Relaxed surfaces of NTi4Al2 (P-3m1)

Miller indices refer to the conventional cell with roughly a = 3.0 Å, c = 13.8 Å. A slab's termination, or an adsorbate's site, needn't be the most stable one. Unless it was free, the lattice is the bulk crystal's, which may come from another functional.

A (01-11) slab (10 Al, 5 N and 20 Ti atoms, net moment 3.7 μB), relaxed in r2SCAN:
35
Lattice="2.9602 0 0 -1.4801 13.9031 0 0 0 26.8777" pbc="T T F"
Al 1.48 10.298 7.589
Ti 0 12.632 7.876
N 0 0.054 8.276
Ti 1.48 5.78 8.423
Ti 0 8.191 8.717
Ti 1.48 1.256 9.007
Al 0 3.64 9.535
Al 0 10.736 9.978
Ti 1.48 13.071 10.277
Ti 0 6.231 10.74
N 1.48 0.483 10.905
Ti 1.48 8.602 11.08
Ti 0 1.77 11.549
Al 1.48 4.14 11.977
Al 1.48 11.175 12.395
Ti 0 13.552 12.799
Ti 1.48 6.729 13.222
N 0 0.945 13.439
Ti 0 9.065 13.656
Ti 1.48 2.242 14.078
Al 0 4.619 14.483
Al 0 11.654 14.901
Ti 0 0.121 15.329
Ti 0 7.192 15.798
N 1.48 1.408 15.972
Ti 1.48 9.563 16.138
Ti 0 2.723 16.601
Al 1.48 5.057 16.899
Al 1.48 12.154 17.343
Ti 1.48 0.635 17.871
Ti 1.48 7.602 18.161
Ti 0 10.014 18.455
N 0 1.837 18.602
Ti 1.48 3.162 19.002
Al 0 5.496 19.289

A (0001) slab (2 Al, 1 N and 4 Ti atoms, net moment 0.9 μB), relaxed in r2SCAN with the first 3 atoms held:
7
Lattice="2.9602 0 0 -1.4801 2.5636 0 0 0 26.0655" pbc="T T F"
Al 0 1.709 11.88
Ti 1.48 0.855 14.134
N 0 0 15.298
Ti 0 1.709 7.385
Ti 1.48 0.855 9.562
Ti 0 1.709 16.488
Al 1.48 0.855 18.719

A (01-12) slab (20 Al, 10 N and 40 Ti atoms, net moment 5.9 μB), relaxed in r2SCAN:
70
Lattice="2.9602 0 0 0 29.1899 0 0 0 26.7173" pbc="T T F"
Ti 0 8.153 7.542
Ti 1.48 5.786 7.621
Ti 1.48 27.878 8.243
Al 0 10.926 8.349
Ti 1.48 13.261 8.273
Al 0 25.526 8.344
N 0 0.064 8.415
N 0 14.639 8.433
Ti 1.48 1.372 8.936
Ti 1.48 15.948 8.943
Al 0 3.825 9.065
Al 0 18.423 9.072
Ti 1.48 8.944 9.756
Ti 1.48 23.631 9.809
Ti 0 6.572 9.864
Ti 0 21.189 9.856
Ti 0 28.712 10.533
Al 1.48 11.717 10.648
Ti 0 14.1 10.552
Al 1.48 26.354 10.631
N 1.48 0.926 10.937
N 1.48 15.5 10.949
Ti 0 2.303 11.358
Al 1.48 4.708 11.399
Ti 0 16.873 11.366
Al 1.48 19.285 11.371
Ti 1.48 22.01 12.108
Ti 0 24.42 12.077
Ti 1.48 7.468 12.185
Ti 0 9.845 12.197
Ti 1.48 0.416 12.94
Al 0 27.19 12.934
Al 0 12.598 12.966
Ti 1.48 15 12.956
N 0 1.801 13.359
N 0 16.396 13.359
Ti 1.48 3.186 13.777
Al 0 5.602 13.784
Ti 1.48 17.792 13.761
Al 0 20.194 13.751
Ti 0 22.947 14.52
Ti 1.48 25.324 14.532
Ti 0 8.372 14.641
Ti 1.48 10.782 14.609
Al 1.48 13.507 15.346
Al 1.48 28.084 15.318
Ti 0 1.299 15.36
Ti 0 15.919 15.352
N 1.48 2.677 15.78
N 1.48 17.292 15.769
Al 1.48 6.438 16.086
Al 1.48 21.075 16.07
Ti 0 4.08 16.184
Ti 0 18.692 16.165
Ti 1.48 9.162 16.908
Ti 0 11.603 16.861
Ti 0 26.22 16.853
Ti 1.48 23.848 16.961
Al 0 14.369 17.645
Al 0 28.967 17.652
Ti 1.48 2.23 17.781
Ti 1.48 16.844 17.774
N 0 3.538 18.302
N 0 18.153 18.284
Al 0 7.266 18.373
Ti 1.48 19.531 18.444
Al 0 21.866 18.368
Ti 1.48 4.914 18.475
Ti 1.48 27.007 19.096
Ti 0 24.639 19.175

A (01-13) slab (10 Al, 5 N and 20 Ti atoms, net moment 2.2 μB), relaxed in r2SCAN:
35
Lattice="2.9602 0 0 -1.4801 15.6803 0 0 0 24.01" pbc="T T F"
N 0 0.05 7.392
Ti 0 14.34 7.44
Al 0 3.902 7.476
Ti 1.48 9.134 7.491
Ti 1.48 1.424 7.701
Ti 0 6.792 7.856
Al 1.48 12.027 7.875
Al 1.48 5.091 9.619
Ti 0 10.256 9.556
Ti 1.48 15.508 9.566
N 1.48 1.276 9.749
Ti 0 2.697 9.963
Ti 1.48 7.898 9.987
Al 0 13.162 10.014
Ti 1.48 1.072 11.81
Al 0 6.332 11.846
Ti 1.48 11.528 11.807
N 0 2.515 12.005
Ti 1.48 3.957 12.2
Ti 0 9.181 12.203
Al 1.48 14.378 12.164
Ti 0 2.332 14.047
Al 1.48 7.547 13.996
Ti 0 12.811 14.022
N 1.48 3.753 14.261
Ti 0 5.202 14.444
Al 0 15.619 14.391
Ti 1.48 10.454 14.454
Al 0 8.683 16.135
Ti 1.48 13.918 16.154
Ti 1.48 3.606 16.309
Al 0 1.127 16.534
Ti 0 11.576 16.519
N 0 4.98 16.618
Ti 1.48 6.37 16.57
